Relaxed structures: Fm-3m BaSe(100) on F-43m GaP(100)

5 cells of BaSe(100) on 8 of GaP(100), with [031] along [001]; the film is strained by +4.0% and +4.0% in the plane and −1.3% along its normal. The learned potential PET-MAD placed the film on the substrate, for up to three pairs of terminations. DFT then relaxed up to 6 Å on each side of the interface, with the rest of the substrate held and the rest of the film rigid, and the same atoms of each slab alone.

The interface (30 Ba, 56 Ga, 56 P and 30 Se atoms), relaxed in r2SCAN+rVV10:
172
Lattice="7.6854 7.6854 0 -7.6854 7.6854 0 0 0 50.4" pbc="T T F"
Ga 1.922 1.923 7.268
Ga -1.921 5.766 7.268
Ga 5.764 5.766 7.268
Ga 1.922 9.608 7.268
P -1.916 3.591 7.398
P 1.925 4.096 7.398
P -5.759 7.434 7.398
P 1.927 7.434 7.398
P -1.918 7.939 7.398
P 5.767 7.939 7.398
P -1.916 11.277 7.398
P 1.925 11.782 7.398
Ga -3.838 3.842 8.845
Ga 0.003 3.841 8.846
Ga -7.681 7.685 8.845
Ga -3.84 7.684 8.846
Ga 0.005 7.685 8.845
Ga 3.846 7.684 8.846
Ga -3.838 11.527 8.845
Ga 0.003 11.527 8.846
P 0.007 1.92 10.23
P -3.836 5.762 10.23
P -0.002 5.763 10.229
P 3.849 5.762 10.23
P -3.845 9.605 10.229
P 0.007 9.605 10.23
P 3.841 9.605 10.229
P -0.002 13.448 10.229
Ga -1.92 1.922 11.577
Ga -5.763 5.765 11.577
Ga -1.917 5.763 11.585
Ga 1.923 5.765 11.577
Ga -5.759 9.606 11.585
Ga -1.92 9.607 11.577
Ga 1.926 9.606 11.585
Ga -1.917 13.449 11.585
P -1.921 3.843 12.938
P 1.921 3.843 12.938
P -5.764 7.685 12.938
P -1.921 7.685 12.938
P 1.921 7.685 12.938
P 5.764 7.685 12.938
P -1.921 11.528 12.938
P 1.921 11.528 12.938
Ga 0 0 14.297
Ga -3.843 3.843 14.297
Ga 0 3.843 14.297
Ga 3.843 3.843 14.297
Ga -3.843 7.685 14.297
Ga 0 7.685 14.297
Ga 3.843 7.685 14.297
Ga 0 11.528 14.297
P 0 1.921 15.655
P -3.843 5.764 15.655
P 0 5.764 15.655
P 3.843 5.764 15.655
P -3.843 9.607 15.655
P 0 9.607 15.655
P 3.843 9.607 15.655
P 0 13.45 15.655
Ga -1.921 1.921 17.014
Ga 1.921 1.921 17.014
Ga -5.764 5.764 17.014
Ga -1.921 5.764 17.014
Ga 1.921 5.764 17.014
Ga 5.764 5.764 17.014
Ga -1.921 9.607 17.014
Ga 1.921 9.607 17.014
P -1.921 3.843 18.372
P 1.921 3.843 18.372
P -5.764 7.685 18.372
P -1.921 7.685 18.372
P 1.921 7.685 18.372
P 5.764 7.685 18.372
P -1.921 11.528 18.372
P 1.921 11.528 18.372
Ga 0.001 0.005 19.725
Ga 0 3.886 19.727
Ga 3.842 7.64 19.724
Ga -3.844 7.731 19.725
Ga 0 7.68 19.746
Ga -3.842 11.527 19.743
Ga 0.003 11.486 19.728
Ga 3.84 11.522 19.72
P -0.027 1.961 21.048
P -3.829 5.792 21.023
P 3.82 9.568 21.035
P 0.031 13.418 21.042
P 3.836 5.74 21.135
P -0.008 5.784 21.139
P -3.835 9.633 21.14
P 0.008 9.579 21.134
Ga 1.859 1.921 22.43
Ga -5.715 5.739 22.383
Ga 5.715 9.648 22.383
Ga -1.855 13.468 22.416
Ga 1.902 5.699 22.529
Ga -1.98 5.835 22.453
Ga 1.963 9.524 22.466
Ga -1.893 9.656 22.529
P -2.285 3.895 23.787
P -6.06 7.634 23.757
P 6.083 7.753 23.752
P 2.266 11.471 23.772
P -1.987 11.613 23.938
P 1.991 3.773 23.975
P 1.878 7.613 23.993
P -1.859 7.721 23.953
Ga -0.218 3.615 24.544
Ga 4.062 7.272 24.55
Ga -4.029 8.119 24.537
Ga 0.211 11.8 24.543
Ba 0.023 0.098 26.607
Ba 2.655 9.621 26.644
Ba -2.591 6.028 26.741
Ba 1.699 5.285 26.869
Se 4.528 6.64 26.913
Se -4.462 8.786 26.892
Se 0.837 12.348 26.929
Se -0.793 3.237 26.971
Ba -1.89 10.642 27.003
Se -0.051 7.974 27.193
Se 0.004 0.138 30.113
Ba -1.469 3.199 30.137
Se 1.633 4.784 30.135
Se -3.068 6.186 30.076
Ba 4.627 6.381 30.15
Ba -4.659 9.29 30.126
Se 3.088 9.478 30.05
Ba 1.478 12.453 30.124
Ba 0.001 7.854 30.243
Se -1.659 10.933 30.202
Ba -0.002 0.152 33.403
Se -1.539 3.226 33.403
Ba 1.535 4.763 33.403
Ba -3.076 6.301 33.403
Se 4.609 6.301 33.403
Se -0.002 7.838 33.403
Se -4.613 9.375 33.403
Ba 3.072 9.375 33.403
Ba -1.539 10.912 33.403
Se 1.535 12.449 33.403
Se -0.002 0.152 36.666
Ba -1.539 3.226 36.666
Se 1.535 4.763 36.666
Se -3.076 6.301 36.666
Ba 4.609 6.301 36.666
Ba -0.002 7.838 36.666
Ba -4.613 9.375 36.666
Se 3.072 9.375 36.666
Se -1.539 10.912 36.666
Ba 1.535 12.449 36.666
Se -1.54 3.228 39.943
Se 4.608 6.303 39.943
Se -0.003 7.84 39.943
Se -4.614 9.377 39.943
Se 1.534 12.451 39.943
Ba 0.005 0.156 39.951
Ba 1.542 4.768 39.951
Ba -3.069 6.305 39.951
Ba 3.079 9.379 39.951
Ba -1.532 10.916 39.951
Ba -1.536 3.225 43.126
Ba 4.613 6.3 43.126
Ba 0.002 7.837 43.126
Ba -4.61 9.374 43.126
Ba 1.539 12.448 43.126
Se 0 0.152 43.155
Se 1.537 4.763 43.155
Se -3.074 6.3 43.155
Se 3.074 9.374 43.155
Se -1.537 10.911 43.155

The strained slab of Fm-3m BaSe(100) alone (30 Ba and 30 Se atoms), relaxed in r2SCAN+rVV10:
60
Lattice="7.6854 7.6854 0 -7.6854 7.6854 0 0 0 30.24" pbc="T T F"
Ba 0.003 0.147 7.029
Se -1.535 3.223 6.994
Ba 1.54 4.758 7.029
Ba -3.071 6.295 7.029
Se 4.613 6.298 6.994
Se 0.002 7.835 6.994
Se -4.609 9.372 6.994
Ba 3.077 9.369 7.029
Ba -1.534 10.906 7.029
Se 1.539 12.446 6.994
Se 0 0.152 10.216
Ba -1.536 3.223 10.206
Se 1.537 4.763 10.216
Se -3.074 6.3 10.216
Ba 4.612 6.297 10.206
Ba 0.001 7.834 10.206
Ba -4.61 9.371 10.206
Se 3.074 9.374 10.216
Se -1.537 10.911 10.216
Ba 1.538 12.446 10.206
Ba -0.001 0.148 13.493
Se -1.538 3.223 13.493
Ba 1.536 4.76 13.493
Ba -3.075 6.297 13.493
Se 4.61 6.297 13.493
Se -0.001 7.834 13.493
Se -4.612 9.371 13.493
Ba 3.073 9.371 13.493
Ba -1.538 10.908 13.493
Se 1.536 12.445 13.493
Se -0.001 0.148 16.756
Ba -1.538 3.223 16.756
Se 1.536 4.76 16.756
Se -3.075 6.297 16.756
Ba 4.61 6.297 16.756
Ba -0.001 7.834 16.756
Ba -4.612 9.371 16.756
Se 3.073 9.371 16.756
Se -1.538 10.908 16.756
Ba 1.536 12.445 16.756
Ba 0.006 0.152 20.041
Se -1.539 3.224 20.034
Ba 1.543 4.764 20.041
Ba -3.068 6.301 20.041
Se 4.609 6.299 20.034
Se -0.002 7.836 20.034
Se -4.613 9.373 20.034
Ba 3.08 9.375 20.041
Ba -1.531 10.912 20.041
Se 1.535 12.447 20.034
Se 0.001 0.148 23.246
Ba -1.534 3.222 23.216
Se 1.538 4.759 23.246
Se -3.073 6.296 23.246
Ba 4.614 6.296 23.216
Ba 0.003 7.833 23.216
Ba -4.609 9.37 23.216
Se 3.075 9.37 23.246
Se -1.536 10.907 23.246
Ba 1.54 12.444 23.216

The interface (30 Ba, 56 Ga, 56 P and 30 Se atoms), relaxed in r2SCAN+rVV10:
172
Lattice="7.6854 7.6854 0 -7.6854 7.6854 0 0 0 51.84" pbc="T T F"
P -1.919 3.831 6.59
P -5.761 7.674 6.59
P 1.924 7.674 6.59
P -1.919 11.517 6.59
Ga -3.376 3.841 8.283
Ga -0.467 3.842 8.288
Ga -7.219 7.684 8.283
Ga -4.31 7.685 8.288
Ga 0.466 7.684 8.283
Ga 3.375 7.685 8.288
Ga -3.376 11.527 8.283
Ga -0.467 11.527 8.288
P 0.002 1.92 9.565
P -3.841 5.763 9.565
P 0 5.765 9.565
P 3.845 5.763 9.565
P -3.843 9.608 9.565
P 0.002 9.605 9.565
P 3.843 9.608 9.565
P 0 13.45 9.565
Ga 1.923 1.947 10.945
Ga 1.922 5.737 10.944
Ga -1.92 5.79 10.945
Ga 5.765 5.79 10.945
Ga -1.92 9.58 10.944
Ga 1.923 9.632 10.945
Ga 5.765 9.58 10.944
Ga 1.922 13.422 10.944
P -1.922 3.842 12.288
P 1.921 3.842 12.315
P -5.765 7.684 12.288
P -1.922 7.685 12.315
P 1.92 7.684 12.288
P 5.763 7.685 12.315
P -1.922 11.527 12.288
P 1.921 11.527 12.315
Ga 0 0 13.654
Ga -3.843 3.843 13.654
Ga 0 3.843 13.654
Ga 3.843 3.843 13.654
Ga -3.843 7.685 13.654
Ga 0 7.685 13.654
Ga 3.843 7.685 13.654
Ga 0 11.528 13.654
P 0 1.921 15.012
P -3.843 5.764 15.012
P 0 5.764 15.012
P 3.843 5.764 15.012
P -3.843 9.607 15.012
P 0 9.607 15.012
P 3.843 9.607 15.012
P 0 13.45 15.012
Ga -1.921 1.921 16.371
Ga 1.921 1.921 16.371
Ga -5.764 5.764 16.371
Ga -1.921 5.764 16.371
Ga 1.921 5.764 16.371
Ga 5.764 5.764 16.371
Ga -1.921 9.607 16.371
Ga 1.921 9.607 16.371
P -1.921 3.843 17.73
P 1.921 3.843 17.73
P -5.764 7.685 17.73
P -1.921 7.685 17.73
P 1.921 7.685 17.73
P 5.764 7.685 17.73
P -1.921 11.528 17.73
P 1.921 11.528 17.73
Ga 0 0 19.088
Ga -3.843 3.843 19.088
Ga 0 3.843 19.088
Ga 3.843 3.843 19.088
Ga -3.843 7.685 19.088
Ga 0 7.685 19.088
Ga 3.843 7.685 19.088
Ga 0 11.528 19.088
P 0.008 5.763 20.414
P -3.84 9.605 20.432
P 3.846 9.612 20.437
P 0.018 13.451 20.446
P -0.012 1.911 20.463
P -3.863 5.748 20.46
P 3.858 5.78 20.451
P -0.01 9.62 20.461
Ga -1.898 5.735 21.764
Ga 1.906 5.791 21.774
Ga 5.8 5.806 21.803
Ga -5.743 9.575 21.792
Ga -1.951 9.618 21.822
Ga 1.942 9.633 21.801
Ga 5.732 9.618 21.834
Ga 1.897 13.423 21.859
P 1.958 3.849 23.084
P -1.931 7.639 23.108
P -1.886 3.854 23.199
P -5.731 7.669 23.21
P 1.933 7.721 23.153
P 5.769 7.706 23.244
P -1.923 11.585 23.177
P 1.968 11.496 23.269
Ga -0.031 8.138 24.344
Ga 0.048 0.517 24.438
Ga 0.088 3.337 24.362
Ga 3.815 4.343 24.409
Ga -3.753 4.603 24.439
Ga 3.806 7.098 24.43
Ga -0.012 11.042 24.411
Ga -3.781 7.143 24.46
P -0.664 9.586 25.973
P 0.423 1.919 26.133
P 3.078 5.681 26.077
P -3.517 5.952 26.389
Ba -4.292 9.735 28.47
Ba -1.22 3.428 28.554
Se -2.713 6.577 28.615
Ba 5.03 6.59 28.646
Ba 0.514 8.15 28.624
Se 3.472 9.642 28.624
Ba 1.819 12.637 28.6
Se 1.855 5.027 28.704
Se -7.262 8.032 28.745
Se -1.23 11.246 28.736
Se -1.177 3.52 31.839
Se -4.24 9.629 31.806
Ba 0.384 0.432 31.899
Ba 1.911 5.03 31.891
Ba -2.727 6.574 31.907
Se 4.967 6.584 31.89
Se 0.346 8.096 31.86
Ba 3.455 9.651 31.863
Ba -1.187 11.183 31.887
Se 1.933 12.72 31.862
Se 0.37 0.434 35.147
Ba -1.167 3.508 35.147
Se 1.907 5.045 35.147
Se -2.704 6.582 35.147
Ba 4.981 6.582 35.147
Ba 0.37 8.119 35.147
Ba -4.241 9.656 35.147
Se 3.444 9.656 35.147
Se -1.167 11.194 35.147
Ba 1.907 12.731 35.147
Ba 0.37 0.434 38.41
Se -1.167 3.508 38.41
Ba 1.907 5.045 38.41
Ba -2.704 6.582 38.41
Se 4.981 6.582 38.41
Se 0.37 8.119 38.41
Se -4.241 9.656 38.41
Ba 3.444 9.656 38.41
Ba -1.167 11.194 38.41
Se 1.907 12.731 38.41
Se 0.369 0.436 41.687
Ba -1.16 3.512 41.695
Se 1.906 5.047 41.687
Se -2.705 6.584 41.687
Ba 4.988 6.586 41.695
Ba 0.377 8.123 41.695
Ba -4.234 9.661 41.695
Se 3.443 9.658 41.687
Se -1.168 11.195 41.687
Ba 1.914 12.735 41.695
Ba 0.374 0.433 44.87
Se -1.165 3.507 44.899
Ba 1.911 5.044 44.87
Ba -2.701 6.581 44.87
Se 4.983 6.582 44.899
Se 0.372 8.119 44.899
Se -4.239 9.656 44.899
Ba 3.448 9.656 44.87
Ba -1.163 11.193 44.87
Se 1.909 12.73 44.899
